Relaxed structures from a DFT study of interstitial B at the 30° Shockley partial in Si (Fd-3m)

They can include metastable forms and reference structures, such as a clean host or a free molecule. Learned potentials proposed many of the starting structures, and made any amorphous part.

The defect in the perfect supercell (BSi576, charge +3), relaxed in r2SCAN:
577
Lattice="20.0042 -18.8602 0 20.0042 18.8602 0 0 0 15.3993" pbc="T T T"
Si 22.22 -15.717 -0.001
Si 17.773 -12.576 -0.001
Si 24.422 -12.565 -0.001
Si 24.427 -10.206 -0.001
Si 13.33 -9.431 -0.001
Si 19.992 -9.431 -0.001
Si 26.643 -9.411 0
Si 26.656 -7.054 -0.001
Si 8.887 -6.283 -0.001
Si 15.555 -6.295 -0.002
Si 22.217 -6.283 -0.001
Si 28.876 -6.265 0.001
Si 28.885 -3.91 -0.001
Si 35.547 -3.948 -0.001
Si 17.781 -3.151 -0.001
Si 4.45 -3.127 -0.001
Si 24.443 -3.136 0
Si 31.112 -3.14 0
Si 31.116 -0.782 -0.001
Si 20.008 -0.003 -0.001
Si 26.67 0.008 0
Si 33.338 0 0
Si 22.233 3.145 -0.001
Si 28.895 3.147 0
Si 35.56 3.142 -0.001
Si 8.722 5.653 0
Si 17.816 6.285 -0.001
Si 24.455 6.292 0
Si 31.115 6.288 -0.001
B 10.243 6.905 0
Si 17.781 8.644 -0.001
Si 10.918 8.756 0.002
Si 13.255 9.349 0
Si 20.003 9.434 0
Si 26.67 9.435 -0.001
Si 13.301 11.736 -0.001
Si 20.003 11.794 -0.002
Si 15.529 12.545 0
Si 22.226 12.581 -0.001
Si 17.768 15.704 0
Si 19.997 18.854 -0.001
Si 18.888 -15.72 1.924
Si 18.882 -13.36 1.923
Si 25.496 -13.355 1.945
Si 14.442 -12.574 1.924
Si 21.1 -12.573 1.926
Si 14.441 -10.216 1.923
Si 21.102 -10.213 1.923
Si 27.728 -10.175 1.948
Si 9.998 -9.428 1.924
Si 16.663 -9.435 1.924
Si 23.32 -9.423 1.927
Si 9.998 -7.069 1.922
Si 16.666 -7.076 1.923
Si 23.327 -7.064 1.924
Si 29.981 -7.011 1.946
Si 12.22 -6.287 1.923
Si 18.887 -6.29 1.924
Si 25.546 -6.274 1.927
Si 32.221 -6.289 1.925
Si 5.557 -3.919 1.922
Si 12.223 -3.928 1.922
Si 18.892 -3.931 1.923
Si 25.554 -3.916 1.924
Si 32.226 -3.928 1.922
Si 14.45 -3.159 1.924
Si 7.779 -3.134 1.922
Si 21.112 -3.143 1.924
Si 27.775 -3.131 1.927
Si 34.447 -3.145 1.924
Si 1.109 -0.784 1.922
Si 7.783 -0.773 1.92
Si 14.46 -0.804 1.927
Si 21.118 -0.784 1.923
Si 27.781 -0.774 1.924
Si 34.449 -0.786 1.923
Si 3.332 0.002 1.923
Si 10.005 0.013 1.919
Si 16.679 -0.013 1.925
Si 23.338 0.004 1.925
Si 30.005 0.003 1.925
Si 36.67 -0.003 1.924
Si 16.689 2.345 1.929
Si 3.333 2.361 1.92
Si 10.009 2.379 1.923
Si 23.343 2.363 1.923
Si 30.006 2.362 1.923
Si 36.671 2.357 1.923
Si 18.907 3.139 1.926
Si 25.563 3.149 1.925
Si 32.227 3.144 1.924
Si 5.556 3.15 1.923
Si 18.914 5.498 1.928
Si 25.564 5.508 1.923
Si 32.226 5.503 1.923
Si 21.129 6.29 1.925
Si 27.784 6.291 1.924
Si 14.43 8.632 1.924
Si 21.115 8.65 1.923
Si 27.781 8.65 1.923
Si 16.658 9.423 1.92
Si 23.336 9.436 1.924
Si 16.661 11.783 1.922
Si 23.337 11.796 1.923
Si 18.885 12.57 1.923
Si 25.559 12.58 1.923
Si 18.888 14.93 1.922
Si 21.111 15.716 1.923
Si 29.93 -9.352 1.987
Si 12.274 3.028 1.961
Si 7.681 6.332 1.986
Si 14.572 6.279 1.961
Si 12.423 5.361 2.129
Si 20.002 -16.502 3.847
Si 22.224 -15.716 3.848
Si 15.552 -13.36 3.848
Si 17.773 -12.578 3.849
Si 11.108 -10.213 3.847
Si 17.773 -10.219 3.847
Si 13.329 -9.431 3.848
Si 13.331 -7.072 3.847
Si 19.998 -7.072 3.848
Si 8.887 -6.283 3.848
Si 15.554 -6.295 3.849
Si 8.888 -3.923 3.846
Si 15.56 -3.937 3.849
Si 22.224 -3.924 3.848
Si 35.559 -3.929 3.848
Si 17.781 -3.151 3.849
Si 4.443 -3.14 3.848
Si 11.11 -3.141 3.846
Si 31.114 -3.142 3.85
Si 4.445 -0.78 3.846
Si 11.114 -0.781 3.846
Si 17.788 -0.792 3.85
Si 24.45 -0.778 3.848
Si 31.117 -0.783 3.848
Si 37.783 -0.786 3.847
Si 6.668 0.004 3.847
Si 20.008 -0.003 3.85
Si 33.338 0 3.849
Si 6.666 2.363 3.847
Si 26.674 2.366 3.848
Si 33.339 2.359 3.848
Si 22.233 3.146 3.85
Si 28.896 3.147 3.849
Si 35.56 3.141 3.849
Si 8.873 5.502 3.841
Si 28.896 5.506 3.847
Si 11.094 6.301 3.849
Si 24.455 6.293 3.849
Si 31.116 6.289 3.848
Si 17.778 8.645 3.848
Si 11.108 8.663 3.842
Si 24.448 8.652 3.847
Si 20 9.432 3.848
Si 26.67 9.435 3.849
Si 13.331 11.79 3.848
Si 20 11.792 3.847
Si 26.669 11.795 3.847
Si 15.554 12.572 3.849
Si 22.223 12.576 3.848
Si 22.224 14.936 3.847
Si 17.777 15.715 3.849
Si 20.001 18.858 3.848
Si 22.199 -13.357 3.857
Si 24.41 -12.562 3.87
Si 24.42 -10.203 3.858
Si 19.993 -9.431 3.85
Si 26.631 -9.401 3.872
Si 26.651 -7.046 3.858
Si 22.217 -6.284 3.851
Si 28.87 -6.254 3.872
Si 28.884 -3.902 3.858
Si 24.444 -3.136 3.851
Si 13.352 -0.046 3.865
Si 26.671 0.007 3.851
Si 13.376 2.3 3.893
Si 20.014 2.357 3.85
Si 8.89 3.146 3.85
Si 15.584 3.125 3.859
Si 15.626 5.485 3.893
Si 22.236 5.506 3.85
Si 17.828 6.287 3.866
Si 13.333 9.431 3.852
Si 18.889 -15.72 5.774
Si 18.879 -13.361 5.776
Si 25.553 -13.354 5.773
Si 14.44 -12.575 5.773
Si 21.096 -12.573 5.782
Si 14.439 -10.216 5.772
Si 21.099 -10.213 5.777
Si 27.77 -10.205 5.772
Si 9.998 -9.427 5.773
Si 16.661 -9.437 5.772
Si 23.316 -9.423 5.783
Si 29.994 -9.426 5.775
Si 9.998 -7.068 5.772
Si 16.666 -7.079 5.77
Si 23.326 -7.063 5.777
Si 29.999 -7.064 5.774
Si 12.22 -6.287 5.773
Si 18.885 -6.291 5.773
Si 25.544 -6.271 5.783
Si 32.223 -6.286 5.775
Si 5.554 -3.923 5.772
Si 12.222 -3.928 5.771
Si 18.893 -3.932 5.771
Si 25.553 -3.913 5.777
Si 32.225 -3.927 5.774
Si 14.45 -3.164 5.779
Si 7.777 -3.14 5.773
Si 21.112 -3.143 5.773
Si 27.774 -3.127 5.783
Si 34.448 -3.145 5.774
Si 1.11 -0.783 5.772
Si 7.778 -0.781 5.772
Si 14.461 -0.81 5.787
Si 21.12 -0.784 5.772
Si 27.781 -0.771 5.777
Si 34.449 -0.785 5.773
Si 3.332 0.002 5.773
Si 10.001 0.001 5.773
Si 16.678 -0.013 5.778
Si 23.339 0.005 5.773
Si 30.005 0.003 5.775
Si 36.671 -0.002 5.774
Si 16.689 2.346 5.782
Si 3.332 2.362 5.772
Si 10.003 2.36 5.774
Si 23.345 2.364 5.772
Si 30.007 2.362 5.773
Si 36.672 2.357 5.772
Si 5.554 3.147 5.774
Si 12.226 3.138 5.774
Si 18.907 3.139 5.778
Si 32.228 3.144 5.774
Si 25.564 3.151 5.773
Si 12.226 5.501 5.769
Si 18.921 5.499 5.788
Si 25.567 5.51 5.771
Si 32.225 5.503 5.772
Si 7.772 6.296 5.774
Si 14.452 6.287 5.775
Si 21.134 6.29 5.781
Si 27.787 6.291 5.773
Si 14.446 8.645 5.775
Si 21.114 8.65 5.773
Si 27.781 8.651 5.772
Si 16.668 9.43 5.775
Si 23.336 9.435 5.774
Si 16.666 11.79 5.773
Si 23.335 11.795 5.772
Si 18.889 12.574 5.774
Si 25.557 12.578 5.773
Si 18.89 14.934 5.773
Si 21.112 15.717 5.774
Si 20.002 -16.502 7.697
Si 22.223 -15.717 7.699
Si 15.548 -13.36 7.697
Si 22.22 -13.357 7.697
Si 17.766 -12.577 7.699
Si 24.442 -12.569 7.699
Si 11.108 -10.213 7.697
Si 17.768 -10.218 7.697
Si 24.439 -10.209 7.698
Si 13.329 -9.431 7.699
Si 19.986 -9.43 7.699
Si 26.66 -9.423 7.7
Si 13.33 -7.072 7.697
Si 19.994 -7.071 7.697
Si 26.663 -7.062 7.699
Si 8.887 -6.284 7.698
Si 15.556 -6.303 7.698
Si 22.213 -6.281 7.699
Si 28.887 -6.282 7.7
Si 8.888 -3.925 7.697
Si 15.564 -3.949 7.697
Si 22.221 -3.922 7.698
Si 28.891 -3.921 7.699
Si 35.56 -3.928 7.698
Si 17.782 -3.154 7.698
Si 4.442 -3.141 7.699
Si 11.111 -3.144 7.698
Si 24.44 -3.131 7.699
Si 31.114 -3.142 7.7
Si 4.444 -0.781 7.697
Si 11.114 -0.785 7.697
Si 17.793 -0.796 7.697
Si 24.448 -0.773 7.698
Si 31.116 -0.783 7.699
Si 37.784 -0.785 7.698
Si -0.003 -0.001 7.699
Si 6.666 0.003 7.698
Si 13.338 -0.007 7.697
Si 20.011 -0.005 7.699
Si 26.669 0.013 7.7
Si 33.338 -0.001 7.7
Si 6.666 2.363 7.697
Si 13.343 2.355 7.696
Si 20.019 2.354 7.697
Si 26.673 2.37 7.698
Si 33.338 2.358 7.698
Si 8.888 3.148 7.698
Si 15.566 3.138 7.698
Si 22.237 3.145 7.699
Si 28.896 3.147 7.7
Si 35.56 3.141 7.699
Si 8.886 5.507 7.698
Si 15.564 5.497 7.697
Si 22.248 5.505 7.698
Si 28.895 5.506 7.698
Si 11.11 6.288 7.697
Si 17.787 6.287 7.699
Si 24.462 6.293 7.699
Si 31.115 6.288 7.699
Si 11.107 8.648 7.699
Si 17.781 8.646 7.698
Si 24.448 8.652 7.698
Si 13.33 9.431 7.699
Si 20.002 9.432 7.699
Si 26.669 9.435 7.699
Si 13.331 11.79 7.699
Si 20.001 11.792 7.698
Si 26.669 11.794 7.697
Si 15.554 12.573 7.7
Si 22.223 12.576 7.699
Si 22.224 14.936 7.698
Si 17.778 15.716 7.699
Si 18.889 -15.72 9.624
Si 18.879 -13.361 9.619
Si 25.553 -13.354 9.623
Si 14.44 -12.575 9.624
Si 21.096 -12.573 9.616
Si 14.439 -10.216 9.623
Si 21.099 -10.213 9.619
Si 27.77 -10.205 9.625
Si 9.998 -9.427 9.624
Si 16.661 -9.437 9.625
Si 23.316 -9.423 9.616
Si 29.994 -9.427 9.625
Si 9.998 -7.068 9.622
Si 16.666 -7.08 9.623
Si 23.326 -7.063 9.619
Si 29.999 -7.065 9.624
Si 12.219 -6.287 9.624
Si 18.885 -6.291 9.624
Si 25.544 -6.271 9.616
Si 32.223 -6.286 9.625
Si 5.554 -3.923 9.622
Si 12.222 -3.928 9.622
Si 18.892 -3.933 9.623
Si 25.553 -3.914 9.619
Si 32.225 -3.927 9.624
Si 14.45 -3.164 9.616
Si 7.777 -3.14 9.623
Si 21.112 -3.144 9.624
Si 27.774 -3.127 9.617
Si 34.448 -3.145 9.625
Si 1.11 -0.783 9.623
Si 7.778 -0.781 9.622
Si 14.461 -0.811 9.605
Si 21.12 -0.785 9.623
Si 27.781 -0.771 9.62
Si 34.449 -0.786 9.623
Si 3.332 0.001 9.624
Si 10.001 0.001 9.622
Si 16.678 -0.013 9.618
Si 23.339 0.005 9.625
Si 30.005 0.002 9.625
Si 36.671 -0.002 9.624
Si 16.689 2.345 9.612
Si 3.332 2.361 9.623
Si 10.002 2.359 9.62
Si 23.345 2.364 9.624
Si 30.006 2.361 9.623
Si 36.672 2.357 9.623
Si 5.554 3.147 9.623
Si 12.226 3.137 9.62
Si 18.907 3.138 9.619
Si 32.228 3.144 9.624
Si 25.564 3.15 9.625
Si 12.226 5.5 9.623
Si 18.921 5.498 9.607
Si 25.567 5.509 9.624
Si 32.224 5.502 9.623
Si 7.772 6.296 9.624
Si 14.452 6.287 9.621
Si 21.134 6.29 9.617
Si 27.787 6.291 9.625
Si 14.446 8.645 9.621
Si 21.114 8.65 9.623
Si 27.781 8.65 9.623
Si 16.668 9.43 9.624
Si 23.336 9.435 9.625
Si 16.666 11.789 9.624
Si 23.335 11.794 9.623
Si 18.889 12.574 9.625
Si 25.557 12.577 9.624
Si 18.89 14.933 9.623
Si 21.112 15.717 9.624
Si 20.002 -16.503 11.548
Si 22.224 -15.717 11.549
Si 15.552 -13.36 11.547
Si 22.2 -13.357 11.539
Si 17.773 -12.578 11.548
Si 24.411 -12.563 11.528
Si 11.108 -10.213 11.547
Si 17.773 -10.219 11.547
Si 24.42 -10.204 11.539
Si 13.329 -9.431 11.549
Si 19.993 -9.432 11.547
Si 26.631 -9.402 11.527
Si 13.331 -7.072 11.547
Si 19.997 -7.072 11.547
Si 26.651 -7.047 11.539
Si 8.887 -6.283 11.549
Si 15.554 -6.295 11.548
Si 22.217 -6.284 11.548
Si 28.87 -6.255 11.529
Si 8.888 -3.924 11.548
Si 15.56 -3.938 11.544
Si 22.224 -3.925 11.547
Si 28.884 -3.903 11.54
Si 35.559 -3.929 11.549
Si 17.78 -3.151 11.547
Si 4.442 -3.14 11.549
Si 11.11 -3.142 11.549
Si 24.444 -3.137 11.548
Si 4.444 -0.78 11.548
Si 11.114 -0.782 11.547
Si 17.788 -0.792 11.544
Si 24.45 -0.778 11.548
Si 31.116 -0.783 11.549
Si 37.783 -0.786 11.548
Si 6.667 0.004 11.549
Si 13.352 -0.047 11.53
Si 20.008 -0.003 11.547
Si 26.67 0.007 11.549
Si 33.338 -0.001 11.55
Si 13.376 2.298 11.5
Si 6.666 2.363 11.548
Si 20.014 2.356 11.544
Si 26.674 2.366 11.548
Si 33.338 2.358 11.548
Si 8.889 3.145 11.545
Si 15.584 3.124 11.537
Si 22.233 3.146 11.548
Si 28.896 3.147 11.549
Si 35.56 3.141 11.549
Si 15.626 5.484 11.501
Si 22.236 5.506 11.546
Si 28.895 5.506 11.549
Si 11.094 6.3 11.544
Si 17.828 6.286 11.531
Si 24.454 6.292 11.549
Si 31.115 6.288 11.55
Si 17.778 8.645 11.549
Si 24.448 8.652 11.548
Si 13.333 9.43 11.547
Si 26.669 9.435 11.549
Si 13.331 11.79 11.549
Si 20 11.792 11.549
Si 26.669 11.795 11.548
Si 22.224 14.936 11.548
Si 17.777 15.715 11.55
Si 20.001 18.858 11.549
Si 31.114 -3.142 11.55
Si 8.874 5.501 11.555
Si 11.108 8.662 11.556
Si 20 9.432 11.551
Si 15.554 12.571 11.55
Si 22.222 12.576 11.55
Si 12.425 5.357 13.26
Si 27.728 -10.175 13.449
Si 29.93 -9.355 13.414
Si 12.275 3.025 13.433
Si 7.683 6.333 13.413
Si 14.572 6.278 13.436
Si 18.888 -15.72 13.474
Si 18.882 -13.361 13.472
Si 25.497 -13.355 13.451
Si 14.442 -12.575 13.474
Si 21.1 -12.573 13.472
Si 14.441 -10.216 13.472
Si 21.102 -10.213 13.472
Si 9.998 -9.428 13.474
Si 16.663 -9.435 13.473
Si 23.32 -9.424 13.472
Si 9.998 -7.069 13.472
Si 16.666 -7.077 13.471
Si 23.327 -7.064 13.472
Si 29.981 -7.012 13.453
Si 12.22 -6.287 13.473
Si 18.887 -6.29 13.473
Si 25.546 -6.274 13.472
Si 32.221 -6.289 13.475
Si 5.557 -3.919 13.473
Si 12.223 -3.928 13.471
Si 18.892 -3.931 13.471
Si 25.554 -3.916 13.473
Si 32.226 -3.929 13.476
Si 14.45 -3.159 13.472
Si 7.779 -3.135 13.474
Si 21.112 -3.144 13.473
Si 27.775 -3.131 13.473
Si 34.447 -3.146 13.475
Si 1.109 -0.784 13.473
Si 7.783 -0.773 13.473
Si 14.46 -0.804 13.466
Si 21.118 -0.784 13.472
Si 27.781 -0.774 13.473
Si 34.449 -0.786 13.474
Si 3.332 0.002 13.474
Si 10.005 0.013 13.477
Si 16.679 -0.013 13.471
Si 23.338 0.004 13.473
Si 30.005 0.003 13.474
Si 36.67 -0.003 13.474
Si 16.689 2.345 13.465
Si 3.333 2.361 13.475
Si 10.009 2.379 13.471
Si 23.343 2.363 13.472
Si 30.006 2.362 13.473
Si 36.671 2.356 13.473
Si 5.556 3.15 13.474
Si 18.907 3.139 13.471
Si 25.563 3.149 13.474
Si 32.227 3.144 13.474
Si 18.914 5.497 13.467
Si 25.564 5.508 13.472
Si 32.226 5.503 13.473
Si 21.129 6.29 13.473
Si 27.784 6.291 13.474
Si 14.43 8.632 13.473
Si 21.115 8.649 13.473
Si 27.781 8.65 13.473
Si 16.658 9.422 13.479
Si 23.336 9.436 13.474
Si 16.66 11.782 13.475
Si 23.337 11.796 13.473
Si 18.884 12.57 13.476
Si 25.559 12.58 13.474
Si 18.887 14.93 13.474
Si 21.11 15.716 13.475
Si 19.999 -16.505 15.397
Si 15.552 -13.359 15.397
Si 22.207 -13.357 15.397
Si 11.109 -10.213 15.397
Si 17.773 -10.217 15.397
Si 13.332 -7.072 15.397
Si 19.997 -7.071 15.397
Si 8.889 -3.924 15.396
Si 15.561 -3.938 15.396
Si 22.223 -3.924 15.397
Si 11.112 -3.143 15.397
Si 4.458 -0.762 15.397
Si 11.116 -0.783 15.396
Si 17.788 -0.792 15.397
Si 24.449 -0.777 15.398
Si 37.778 -0.794 15.397
Si 6.685 0.037 15.398
Si 13.35 -0.032 15.397
Si 13.375 2.321 15.397
Si 6.708 2.41 15.397
Si 20.014 2.356 15.397
Si 26.673 2.366 15.398
Si 33.338 2.359 15.398
Si 15.588 3.122 15.398
Si 8.942 3.248 15.398
Si 15.607 5.478 15.397
Si 22.236 5.505 15.398
Si 28.895 5.506 15.397
Si 11.768 5.822 15.393
Si 24.448 8.651 15.397
Si 26.67 11.794 15.397
Si 22.23 14.943 15.397
